Relaxed structures from a DFT study of HCl adsorbed on AlN(0001), with NH2 on three in four of the top Al atoms and NH3 on the rest

They can include metastable forms and reference structures, such as a clean host or a free molecule. Learned potentials proposed many of the starting structures, and made any amorphous part.

A slab (Al48ClH37N60), relaxed in r2SCAN+rVV10 with the first 57 atoms held:
146
Lattice="10.7517 0 0 -5.3759 9.3113 0 0 0 29" pbc="T T F"
H 1.787 0.009 5
H -0.886 1.552 5
H 1.786 3.095 5
H 7.163 3.113 5
H 4.49 4.656 5
H 1.787 6.216 5
H 7.163 6.199 5
H -0.885 7.759 5
H 1.787 9.303 5
N 7.169 0.002 6.022
N 4.48 1.552 6.023
N 9.854 1.552 6.022
N 1.793 3.106 6.022
N 7.169 3.103 6.022
N -0.896 4.656 6.023
N 4.478 4.656 6.022
N -3.583 6.209 6.023
N 1.793 6.206 6.022
N -0.897 7.76 6.023
N 4.48 7.759 6.023
N -3.583 9.31 6.023
Al 3.621 0.063 6.587
Al 0.896 1.552 6.617
Al 6.199 1.552 6.587
Al 3.62 3.041 6.587
Al -1.755 3.167 6.587
Al 0.823 4.656 6.587
Al 6.272 4.656 6.617
Al -1.755 6.144 6.587
Al 3.62 6.271 6.587
Al 0.896 7.76 6.617
Al 6.199 7.759 6.587
Al 3.621 9.248 6.587
N 3.584 0 8.482
N 8.96 0 8.482
N 0.896 1.552 8.482
N 6.272 1.552 8.482
N -1.792 3.104 8.482
N 3.584 3.104 8.482
N 0.896 4.656 8.482
N 6.272 4.656 8.482
N -1.792 6.207 8.482
N 3.584 6.207 8.482
N -4.48 7.759 8.482
N 0.896 7.759 8.482
Al 1.792 0 9.07
Al 7.168 0 9.07
Al -0.896 1.552 9.07
Al 4.48 1.552 9.07
Al 1.792 3.104 9.07
Al 7.168 3.104 9.07
Al -0.896 4.656 9.07
Al 4.48 4.656 9.07
Al -3.584 6.207 9.07
Al 1.792 6.207 9.07
Al -0.896 7.759 9.07
Al 4.48 7.759 9.07
N 1.79 3.096 10.949
N 4.483 4.656 10.944
N 1.791 6.214 10.947
N -0.89 7.762 10.948
N 1.786 0.004 10.95
N 7.167 0 10.953
N -0.893 1.55 10.954
N 4.48 1.552 10.956
N 7.167 3.105 10.951
N -0.893 4.653 10.953
N 7.167 6.205 10.953
N 4.478 7.761 10.957
Al -1.785 6.211 11.549
Al 8.956 0.004 11.578
Al 0.894 1.551 11.592
Al 6.274 1.552 11.569
Al 3.581 3.11 11.561
Al 8.96 3.098 11.566
Al 0.906 4.655 11.554
Al 6.268 4.65 11.568
Al 3.583 6.203 11.564
Al -4.481 7.763 11.559
Al 0.899 7.763 11.582
Al -1.799 9.309 11.56
N 3.585 3.116 13.438
N 0.91 4.657 13.427
N 6.274 4.654 13.446
N -1.781 6.209 13.429
N 3.584 6.199 13.44
N 6.273 7.751 13.446
N -1.805 9.31 13.437
N 8.954 -0.001 13.465
N 0.892 1.549 13.475
N 6.267 1.56 13.456
N -1.789 3.104 13.451
N 0.897 7.765 13.46
Al 4.464 1.555 13.986
Al -0.877 4.655 13.976
Al -3.578 6.206 13.988
Al 4.482 7.747 14.013
Al 7.155 0.005 14.098
Al 9.853 1.548 14.102
Al 1.795 3.104 14.069
Al 7.171 3.109 14.071
Al 4.49 4.66 14.085
Al 1.794 6.213 14.065
Al -0.895 7.77 14.066
Al -3.587 9.305 14.103
N 1.793 0.056 15.95
N 6.994 0.097 15.936
N 9.86 1.507 15.944
N 4.362 1.574 15.921
N 1.71 3.151 15.925
N 7.278 3.249 15.916
N 4.529 4.603 15.933
N -0.717 4.677 15.916
N -3.342 6.087 15.88
N 1.842 6.322 15.912
N -0.904 7.719 15.925
N 4.348 7.769 15.922
H 0.17 4.16 16.139
H 7.455 5.056 16.057
H -2.43 6.473 16.14
H 3.427 7.328 16.136
H 3.473 1.116 16.201
H 4.378 2.555 16.244
H -0.644 5.651 16.243
H 4.333 8.747 16.217
H 0.911 0.469 16.251
H 5.146 1.046 16.312
H 1.703 2.222 16.337
H 8.027 2.717 16.34
H 1.057 6.807 16.328
H -0.09 8.239 16.251
H 7.128 1.005 16.357
H 2.502 3.605 16.367
H -1.49 4.226 16.395
H 3.808 5.134 16.407
H 1.917 5.467 16.448
H -1.673 8.198 16.381
H 9.09 1.161 16.495
H -0.309 2.091 16.524
H 6.476 3.229 16.532
H 5.356 4.868 16.454
H 6.771 6.437 16.646
H 5.009 7.328 16.599
H -3.518 8.55 16.55
H 1.98 8.707 16.567
Cl 5.949 6.864 18.355

A slab (Al48ClH37N60), relaxed in r2SCAN+rVV10 with the first 57 atoms held:
146
Lattice="10.7517 0 0 -5.3759 9.3113 0 0 0 29" pbc="T T F"
H 1.787 0.009 5
H -0.886 1.552 5
H 1.786 3.095 5
H 7.163 3.113 5
H 4.49 4.656 5
H 1.787 6.216 5
H 7.163 6.199 5
H -0.885 7.759 5
H 1.787 9.303 5
N 7.169 0.002 6.022
N 4.48 1.552 6.023
N 9.854 1.552 6.022
N 1.793 3.106 6.022
N 7.169 3.103 6.022
N -0.896 4.656 6.023
N 4.478 4.656 6.022
N -3.583 6.209 6.023
N 1.793 6.206 6.022
N -0.897 7.76 6.023
N 4.48 7.759 6.023
N -3.583 9.31 6.023
Al 3.621 0.063 6.587
Al 0.896 1.552 6.617
Al 6.199 1.552 6.587
Al 3.62 3.041 6.587
Al -1.755 3.167 6.587
Al 0.823 4.656 6.587
Al 6.272 4.656 6.617
Al -1.755 6.144 6.587
Al 3.62 6.271 6.587
Al 0.896 7.76 6.617
Al 6.199 7.759 6.587
Al 3.621 9.248 6.587
N 3.584 0 8.482
N 8.96 0 8.482
N 0.896 1.552 8.482
N 6.272 1.552 8.482
N -1.792 3.104 8.482
N 3.584 3.104 8.482
N 0.896 4.656 8.482
N 6.272 4.656 8.482
N -1.792 6.207 8.482
N 3.584 6.207 8.482
N -4.48 7.759 8.482
N 0.896 7.759 8.482
Al 1.792 0 9.07
Al 7.168 0 9.07
Al -0.896 1.552 9.07
Al 4.48 1.552 9.07
Al 1.792 3.104 9.07
Al 7.168 3.104 9.07
Al -0.896 4.656 9.07
Al 4.48 4.656 9.07
Al -3.584 6.207 9.07
Al 1.792 6.207 9.07
Al -0.896 7.759 9.07
Al 4.48 7.759 9.07
N 1.791 0.006 10.947
N -0.89 1.554 10.948
N 7.166 6.199 10.949
N -0.893 7.759 10.945
N 4.478 1.553 10.957
N 1.791 3.103 10.954
N 7.162 3.107 10.95
N -0.896 4.655 10.956
N 4.483 4.653 10.954
N 1.792 6.208 10.951
N 4.482 7.755 10.953
N 1.791 9.308 10.953
Al 8.967 0.002 11.549
Al 0.899 1.555 11.582
Al 6.271 1.555 11.559
Al 3.58 3.107 11.579
Al 8.953 3.101 11.561
Al 0.898 4.654 11.569
Al 6.269 4.654 11.592
Al -1.794 6.213 11.561
Al 3.584 6.201 11.566
Al -4.47 7.758 11.554
Al 0.892 7.753 11.568
Al -1.793 9.306 11.564
N 8.971 -0.001 13.429
N 6.273 1.543 13.447
N 8.947 3.101 13.438
N -1.791 6.218 13.438
N -4.466 7.759 13.427
N 0.898 7.757 13.446
N -1.792 9.301 13.44
N 0.897 1.556 13.461
N 3.578 3.102 13.465
N 0.891 4.663 13.456
N 6.268 4.651 13.475
N 3.587 6.206 13.451
Al 4.481 1.538 14.014
Al -0.912 4.657 13.986
Al 4.499 7.757 13.976
Al 1.798 9.309 13.989
Al 1.793 0.004 14.065
Al -0.895 1.561 14.067
Al 1.779 3.108 14.098
Al 7.164 3.096 14.104
Al 4.477 4.65 14.103
Al -3.581 6.206 14.069
Al 1.795 6.211 14.07
Al -0.886 7.762 14.085
N 1.84 0.11 15.913
N 9.848 1.508 15.926
N 4.348 1.558 15.924
N 1.618 3.196 15.936
N 4.485 4.609 15.944
N -1.013 4.675 15.921
N 1.904 6.35 15.915
N 7.086 6.25 15.925
N -0.846 7.704 15.933
N 4.66 7.776 15.916
N 2.035 9.188 15.882
N 7.169 3.157 15.951
H 8.324 0.26 16.14
H 3.428 1.115 16.137
H 5.547 7.258 16.139
H 2.079 8.157 16.057
H 4.331 2.535 16.219
H -1.901 4.216 16.201
H -0.998 5.655 16.244
H 4.733 8.748 16.245
H 1.053 0.591 16.329
H -0.09 2.027 16.253
H 6.287 3.569 16.253
H -0.227 4.146 16.309
H 7.081 5.321 16.334
H 2.653 5.815 16.335
H 9.079 1.984 16.384
H 1.756 4.1 16.364
H -2.874 6.705 16.368
H 3.886 7.323 16.393
H -1.565 8.234 16.412
H -3.458 8.565 16.446
H 3.719 4.264 16.501
H 5.072 5.193 16.522
H 1.103 6.327 16.531
H -0.017 7.967 16.451
H 6.774 0.228 16.649
H 5.01 1.117 16.598
H 7.235 2.34 16.55
H 1.979 2.489 16.561
Cl 5.951 0.653 18.357

A slab (Al48ClH37N60), relaxed in r2SCAN+rVV10 with the first 57 atoms held:
146
Lattice="10.7517 0 0 -5.3759 9.3113 0 0 0 29" pbc="T T F"
H 1.787 0.009 5
H -0.886 1.552 5
H 1.786 3.095 5
H 7.163 3.113 5
H 4.49 4.656 5
H 1.787 6.216 5
H 7.163 6.199 5
H -0.885 7.759 5
H 1.787 9.303 5
N 7.169 0.002 6.022
N 4.48 1.552 6.023
N 9.854 1.552 6.022
N 1.793 3.106 6.022
N 7.169 3.103 6.022
N -0.896 4.656 6.023
N 4.478 4.656 6.022
N -3.583 6.209 6.023
N 1.793 6.206 6.022
N -0.897 7.76 6.023
N 4.48 7.759 6.023
N -3.583 9.31 6.023
Al 3.621 0.063 6.587
Al 0.896 1.552 6.617
Al 6.199 1.552 6.587
Al 3.62 3.041 6.587
Al -1.755 3.167 6.587
Al 0.823 4.656 6.587
Al 6.272 4.656 6.617
Al -1.755 6.144 6.587
Al 3.62 6.271 6.587
Al 0.896 7.76 6.617
Al 6.199 7.759 6.587
Al 3.621 9.248 6.587
N 3.584 0 8.482
N 8.96 0 8.482
N 0.896 1.552 8.482
N 6.272 1.552 8.482
N -1.792 3.104 8.482
N 3.584 3.104 8.482
N 0.896 4.656 8.482
N 6.272 4.656 8.482
N -1.792 6.207 8.482
N 3.584 6.207 8.482
N -4.48 7.759 8.482
N 0.896 7.759 8.482
Al 1.792 0 9.07
Al 7.168 0 9.07
Al -0.896 1.552 9.07
Al 4.48 1.552 9.07
Al 1.792 3.104 9.07
Al 7.168 3.104 9.07
Al -0.896 4.656 9.07
Al 4.48 4.656 9.07
Al -3.584 6.207 9.07
Al 1.792 6.207 9.07
Al -0.896 7.759 9.07
Al 4.48 7.759 9.07
N 1.788 0.006 10.949
N 7.167 3.106 10.949
N 4.481 4.653 10.947
N 1.794 6.213 10.95
N -0.889 7.76 10.947
N -0.891 1.549 10.952
N 4.479 1.553 10.958
N 1.788 3.099 10.951
N -0.892 4.653 10.954
N 7.164 6.205 10.95
N 4.477 7.76 10.957
N 1.788 9.31 10.952
Al -1.788 6.211 11.544
Al 8.953 0.004 11.573
Al 0.895 1.553 11.591
Al 6.275 1.553 11.569
Al 3.577 3.107 11.568
Al 8.96 3.096 11.561
Al 0.908 4.659 11.562
Al 6.266 4.65 11.569
Al 3.585 6.201 11.57
Al -4.48 7.767 11.552
Al 0.9 7.76 11.583
Al -1.796 9.307 11.559
N -1.788 3.1 13.441
N 3.571 3.104 13.449
N 0.908 4.67 13.442
N 6.272 4.658 13.445
N -1.792 6.208 13.423
N -4.475 7.762 13.439
N -1.797 9.301 13.436
N 0.895 1.551 13.473
N 6.271 1.564 13.453
N 3.597 6.197 13.451
N 0.897 7.758 13.461
N 3.572 9.31 13.455
Al 4.47 1.55 13.985
Al -0.887 4.655 13.961
Al -3.587 6.212 13.975
Al 4.486 7.755 13.996
Al 1.795 0.001 14.092
Al 7.152 0.004 14.097
Al 9.851 1.546 14.094
Al 1.78 3.11 14.087
Al 7.175 3.112 14.078
Al 4.488 4.64 14.095
Al 1.809 6.22 14.088
Al -0.893 7.759 14.062
N 1.841 0.077 15.944
N 6.977 0.113 15.931
N 4.407 1.475 15.913
N 9.866 1.465 15.934
N 1.617 3.167 15.929
N 7.282 3.277 15.919
N 4.552 4.46 15.92
N -0.817 4.688 15.899
N -3.414 6.107 15.882
N 1.936 6.345 15.92
N -0.889 7.641 15.923
N 4.403 7.862 15.905
H 7.401 5.075 16.052
H 3.431 7.599 16.125
H 4.534 8.855 16.146
H 5.186 0.877 16.222
H 3.501 1.052 16.197
H 0.016 4.133 16.166
H -0.74 5.665 16.224
H -2.518 6.508 16.171
H 0.995 0.54 16.272
H 4.52 2.419 16.294
H 3.691 4.147 16.348
H -1.644 4.253 16.306
H -0.023 8.056 16.259
H 7.122 1.009 16.374
H 7.939 2.721 16.446
H 6.422 3.399 16.442
H 1.89 4.01 16.415
H 2.667 5.848 16.412
H -1.601 8.186 16.397
H 9.063 1.195 16.48
H -0.298 2.091 16.467
H 1.869 2.369 16.498
H 1.157 6.474 16.548
H -3.498 8.551 16.515
H 4.987 5.077 16.607
H 6.661 6.405 16.626
H 4.958 7.331 16.609
H 1.912 8.691 16.553
Cl 5.665 6.538 18.35

A slab (Al48ClH37N60), relaxed in r2SCAN+rVV10 with the first 57 atoms held:
146
Lattice="10.7517 0 0 -5.3759 9.3113 0 0 0 29" pbc="T T F"
H 1.787 0.009 5
H -0.886 1.552 5
H 1.786 3.095 5
H 7.163 3.113 5
H 4.49 4.656 5
H 1.787 6.216 5
H 7.163 6.199 5
H -0.885 7.759 5
H 1.787 9.303 5
N 7.169 0.002 6.022
N 4.48 1.552 6.023
N 9.854 1.552 6.022
N 1.793 3.106 6.022
N 7.169 3.103 6.022
N -0.896 4.656 6.023
N 4.478 4.656 6.022
N -3.583 6.209 6.023
N 1.793 6.206 6.022
N -0.897 7.76 6.023
N 4.48 7.759 6.023
N -3.583 9.31 6.023
Al 3.621 0.063 6.587
Al 0.896 1.552 6.617
Al 6.199 1.552 6.587
Al 3.62 3.041 6.587
Al -1.755 3.167 6.587
Al 0.823 4.656 6.587
Al 6.272 4.656 6.617
Al -1.755 6.144 6.587
Al 3.62 6.271 6.587
Al 0.896 7.76 6.617
Al 6.199 7.759 6.587
Al 3.621 9.248 6.587
N 3.584 0 8.482
N 8.96 0 8.482
N 0.896 1.552 8.482
N 6.272 1.552 8.482
N -1.792 3.104 8.482
N 3.584 3.104 8.482
N 0.896 4.656 8.482
N 6.272 4.656 8.482
N -1.792 6.207 8.482
N 3.584 6.207 8.482
N -4.48 7.759 8.482
N 0.896 7.759 8.482
Al 1.792 0 9.07
Al 7.168 0 9.07
Al -0.896 1.552 9.07
Al 4.48 1.552 9.07
Al 1.792 3.104 9.07
Al 7.168 3.104 9.07
Al -0.896 4.656 9.07
Al 4.48 4.656 9.07
Al -3.584 6.207 9.07
Al 1.792 6.207 9.07
Al -0.896 7.759 9.07
Al 4.48 7.759 9.07
N 1.79 0.002 10.944
N 7.163 3.107 10.948
N 7.163 6.203 10.947
N -0.888 7.761 10.949
N -0.892 1.552 10.953
N 4.48 1.551 10.956
N 1.792 3.102 10.951
N -0.894 4.659 10.953
N 4.481 4.654 10.954
N 1.792 6.211 10.954
N 4.48 7.756 10.958
N 1.792 9.303 10.95
Al 8.954 3.108 11.549
Al 6.278 1.546 11.56
Al 0.903 1.551 11.568
Al 3.584 3.105 11.569
Al 0.901 4.658 11.566
Al 6.268 4.656 11.582
Al -1.796 6.216 11.554
Al 3.583 6.202 11.579
Al -4.475 7.76 11.564
Al 0.898 7.757 11.592
Al -1.795 9.306 11.561
Al 3.582 9.308 11.559
N 8.967 0.004 13.447
N 6.28 1.54 13.437
N 0.898 1.553 13.446
N -1.797 3.112 13.429
N -1.799 6.218 13.427
N -4.471 7.763 13.44
N -1.802 9.305 13.438
N 3.58 3.094 13.456
N 0.895 4.657 13.451
N 6.267 4.653 13.461
N 3.588 6.202 13.466
N 0.901 7.755 13.475
Al 4.486 1.536 13.986
Al -0.897 1.557 13.988
Al -0.904 4.671 13.976
Al 4.491 7.766 14.014
Al 1.784 0.006 14.086
Al 1.787 3.102 14.07
Al 7.16 3.098 14.066
Al 4.482 4.641 14.098
Al 1.798 6.206 14.104
Al 7.164 6.205 14.065
Al -0.897 7.76 14.069
Al 1.8 9.31 14.103
N 1.813 0.064 15.934
N 4.521 1.434 15.921
N -0.908 1.819 15.881
N 1.615 3.126 15.916
N 7.211 3.115 15.924
N 4.485 4.452 15.936
N -1.003 4.798 15.916
N 1.831 6.234 15.945
N 7.047 6.19 15.912
N 4.543 7.64 15.923
N -0.899 7.663 15.925
N 1.745 9.285 15.948
H -0.036 2.372 16.056
H 9.056 2.418 16.144
H -1 5.823 16.141
H 5.383 7.06 16.136
H 5.362 0.892 16.2
H 3.663 0.958 16.244
H -1.881 4.372 16.244
H 3.702 7.143 16.221
H 4.587 2.376 16.315
H 6.354 3.558 16.253
H 1.7 4.043 16.337
H 7.019 5.267 16.326
H -0.092 8.117 16.341
H 1.829 8.315 16.252
H 7.184 2.209 16.379
H 3.63 4.118 16.357
H -0.224 4.354 16.395
H -3 6.68 16.447
H -1.689 8.126 16.362
H -3.666 8.485 16.408
H 7.795 0.44 16.546
H 1.177 0.652 16.457
H 2.038 2.446 16.532
H 2.515 5.741 16.498
H 1.035 6.45 16.526
H 9.859 1.091 16.647
H 4.913 5.114 16.567
H 4.598 8.432 16.6
Cl 9.901 0.165 18.358

A slab (Al48ClH37N60), relaxed in r2SCAN+rVV10 with the first 57 atoms held:
146
Lattice="10.7517 0 0 -5.3759 9.3113 0 0 0 29" pbc="T T F"
H 1.787 0.009 5
H -0.886 1.552 5
H 1.786 3.095 5
H 7.163 3.113 5
H 4.49 4.656 5
H 1.787 6.216 5
H 7.163 6.199 5
H -0.885 7.759 5
H 1.787 9.303 5
N 7.169 0.002 6.022
N 4.48 1.552 6.023
N 9.854 1.552 6.022
N 1.793 3.106 6.022
N 7.169 3.103 6.022
N -0.896 4.656 6.023
N 4.478 4.656 6.022
N -3.583 6.209 6.023
N 1.793 6.206 6.022
N -0.897 7.76 6.023
N 4.48 7.759 6.023
N -3.583 9.31 6.023
Al 3.621 0.063 6.587
Al 0.896 1.552 6.617
Al 6.199 1.552 6.587
Al 3.62 3.041 6.587
Al -1.755 3.167 6.587
Al 0.823 4.656 6.587
Al 6.272 4.656 6.617
Al -1.755 6.144 6.587
Al 3.62 6.271 6.587
Al 0.896 7.76 6.617
Al 6.199 7.759 6.587
Al 3.621 9.248 6.587
N 3.584 0 8.482
N 8.96 0 8.482
N 0.896 1.552 8.482
N 6.272 1.552 8.482
N -1.792 3.104 8.482
N 3.584 3.104 8.482
N 0.896 4.656 8.482
N 6.272 4.656 8.482
N -1.792 6.207 8.482
N 3.584 6.207 8.482
N -4.48 7.759 8.482
N 0.896 7.759 8.482
Al 1.792 0 9.07
Al 7.168 0 9.07
Al -0.896 1.552 9.07
Al 4.48 1.552 9.07
Al 1.792 3.104 9.07
Al 7.168 3.104 9.07
Al -0.896 4.656 9.07
Al 4.48 4.656 9.07
Al -3.584 6.207 9.07
Al 1.792 6.207 9.07
Al -0.896 7.759 9.07
Al 4.48 7.759 9.07
N 1.792 0.006 10.946
N -0.891 1.55 10.949
N 7.17 3.105 10.95
N 7.165 6.203 10.943
N -0.889 7.757 10.95
N 4.481 1.552 10.953
N 1.787 3.103 10.952
N -0.894 4.656 10.959
N 4.482 4.653 10.956
N 1.791 6.212 10.953
N 4.477 7.761 10.956
N 1.787 9.309 10.951
Al 8.952 0.008 11.566
Al 0.896 1.552 11.582
Al 6.275 1.553 11.57
Al -1.788 3.097 11.567
Al 3.576 3.098 11.558
Al 0.9 4.66 11.573
Al 6.28 4.653 11.568
Al -1.797 6.212 11.561
Al 3.58 6.207 11.558
Al -4.473 7.762 11.552
Al 0.897 7.761 11.59
Al -1.791 9.306 11.56
N 8.948 0.005 13.448
N -1.779 3.097 13.446
N 3.572 3.101 13.446
N 6.273 4.652 13.447
N -1.809 6.211 13.438
N 3.592 6.202 13.45
N -4.473 7.763 13.423
N -1.788 9.306 13.434
N 0.9 1.554 13.46
N 6.268 1.561 13.45
N 0.901 4.668 13.464
N 0.9 7.758 13.471
Al 4.477 1.551 14.007
Al 4.494 4.645 13.979
Al -0.903 4.662 13.989
Al 4.489 7.773 13.97
Al 7.157 0.011 14.104
Al -0.89 1.543 14.092
Al 1.77 3.106 14.088
Al 7.179 3.106 14.083
Al 1.801 6.221 14.099
Al 7.154 6.212 14.078
Al -0.9 7.753 14.07
Al -3.578 9.31 14.063
N 1.855 0.087 15.912
N 7.023 0.068 15.937
N 4.411 1.4 15.925
N 9.902 1.399 15.933
N 1.77 3.166 15.93
N 7.349 3.201 15.897
N 4.336 4.588 15.902
N -1.007 4.78 15.916
N 6.936 6.211 15.919
N 1.898 6.365 15.946
N -0.864 7.627 15.925
N 4.542 7.772 15.9
H 5.167 0.734 16.142
H 3.504 0.928 16.144
H 3.431 4.09 16.055
H 1.02 0.564 16.242
H 8.13 2.647 16.228
H -1.947 4.427 16.175
H -0.915 5.791 16.173
H 5.373 7.197 16.181
H 4.673 8.744 16.209
H 6.895 5.262 16.282
H 4.246 5.503 16.326
H 3.649 7.412 16.262
H -0.078 8.171 16.276
H 7.083 0.941 16.445
H 9.08 1.115 16.446
H -0.319 4.22 16.404
H 1.041 6.686 16.383
H -1.658 7.997 16.43
H -3.516 8.528 16.427
H -0.305 2.043 16.489
H 1.976 2.371 16.52
H 1.502 3.943 16.509
H -3.119 6.659 16.501
H 1.956 8.619 16.525
H 4.56 2.139 16.637
H 6.655 3.171 16.646
H 4.959 4.095 16.586
H 2.255 5.643 16.551
Cl 5.277 3.157 18.363

A slab (Al48ClH37N60), relaxed in r2SCAN+rVV10 with the first 57 atoms held:
146
Lattice="10.7517 0 0 -5.3759 9.3113 0 0 0 29" pbc="T T F"
H 1.787 0.009 5
H -0.886 1.552 5
H 1.786 3.095 5
H 7.163 3.113 5
H 4.49 4.656 5
H 1.787 6.216 5
H 7.163 6.199 5
H -0.885 7.759 5
H 1.787 9.303 5
N 7.169 0.002 6.022
N 4.48 1.552 6.023
N 9.854 1.552 6.022
N 1.793 3.106 6.022
N 7.169 3.103 6.022
N -0.896 4.656 6.023
N 4.478 4.656 6.022
N -3.583 6.209 6.023
N 1.793 6.206 6.022
N -0.897 7.76 6.023
N 4.48 7.759 6.023
N -3.583 9.31 6.023
Al 3.621 0.063 6.587
Al 0.896 1.552 6.617
Al 6.199 1.552 6.587
Al 3.62 3.041 6.587
Al -1.755 3.167 6.587
Al 0.823 4.656 6.587
Al 6.272 4.656 6.617
Al -1.755 6.144 6.587
Al 3.62 6.271 6.587
Al 0.896 7.76 6.617
Al 6.199 7.759 6.587
Al 3.621 9.248 6.587
N 3.584 0 8.482
N 8.96 0 8.482
N 0.896 1.552 8.482
N 6.272 1.552 8.482
N -1.792 3.104 8.482
N 3.584 3.104 8.482
N 0.896 4.656 8.482
N 6.272 4.656 8.482
N -1.792 6.207 8.482
N 3.584 6.207 8.482
N -4.48 7.759 8.482
N 0.896 7.759 8.482
Al 1.792 0 9.07
Al 7.168 0 9.07
Al -0.896 1.552 9.07
Al 4.48 1.552 9.07
Al 1.792 3.104 9.07
Al 7.168 3.104 9.07
Al -0.896 4.656 9.07
Al 4.48 4.656 9.07
Al -3.584 6.207 9.07
Al 1.792 6.207 9.07
Al -0.896 7.759 9.07
Al 4.48 7.759 9.07
N 1.789 0.008 10.943
N 4.481 4.652 10.949
N 7.165 6.205 10.944
N -0.887 7.756 10.946
N -0.892 1.551 10.952
N 4.479 1.553 10.955
N 1.786 3.106 10.953
N 7.168 3.107 10.957
N -0.894 4.655 10.954
N 1.793 6.209 10.955
N 4.477 7.757 10.957
N 1.791 9.307 10.952
Al 8.959 0.003 11.567
Al 6.273 1.546 11.557
Al 0.897 1.556 11.582
Al -1.784 3.102 11.563
Al 3.575 3.107 11.568
Al 0.897 4.661 11.58
Al 6.267 4.661 11.567
Al -1.793 6.21 11.558
Al 3.584 6.198 11.573
Al -4.474 7.764 11.551
Al 0.9 7.756 11.586
Al -1.795 9.303 11.551
N 6.271 1.552 13.445
N 3.569 3.097 13.45
N 6.269 4.658 13.447
N -1.799 6.21 13.431
N -4.47 7.766 13.42
N -1.793 9.297 13.422
N 0.895 1.557 13.459
N -1.788 3.1 13.452
N 0.886 4.67 13.468
N 3.599 6.189 13.46
N 0.904 7.759 13.466
N 3.585 9.31 13.454
Al 4.466 1.538 13.975
Al 7.16 3.115 13.99
Al -0.915 4.665 14.024
Al 4.493 7.753 13.98
Al 1.797 0.002 14.06
Al -0.888 1.537 14.091
Al 1.774 3.11 14.093
Al 4.489 4.627 14.102
Al 1.807 6.215 14.097
Al 7.164 6.209 14.056
Al -0.894 7.754 14.063
Al 1.794 9.31 14.091
N 1.874 0.126 15.913
N 4.433 1.416 15.907
N 9.841 1.553 15.937
N 7.284 2.91 15.89
N 1.632 3.169 15.931
N 4.572 4.411 15.922
N 1.994 6.302 15.933
N 7.077 6.286 15.887
N -0.811 7.641 15.908
N 4.642 7.725 15.908
N 1.691 9.269 15.94
H 8.214 2.459 16.034
N -0.892 4.792 15.957
H -0.757 5.82 16.134
H 5.505 7.159 16.13
H 5.201 0.809 16.225
H 3.516 0.976 16.162
H 6.597 2.251 16.234
H 1.071 0.647 16.253
H 4.52 2.354 16.308
H -0.075 4.272 16.289
H 2.738 5.743 16.331
H -2.884 6.742 16.323
H 3.803 7.335 16.337
H 0.015 8.11 16.268
H 1.899 8.322 16.259
H 4.795 8.668 16.256
H -0.262 2.167 16.415
H 1.836 4.046 16.389
H 3.756 4.1 16.427
H -3.516 8.569 16.433
H 1.943 2.413 16.524
H 6.968 5.494 16.515
H -1.568 8 16.475
H 7.544 0.58 16.573
H 9.354 0.989 16.612
H 7.281 3.652 16.635
H -1.667 4.549 16.597
H 5.194 4.864 16.576
H 1.22 6.328 16.582
Cl 7.715 4.456 18.387
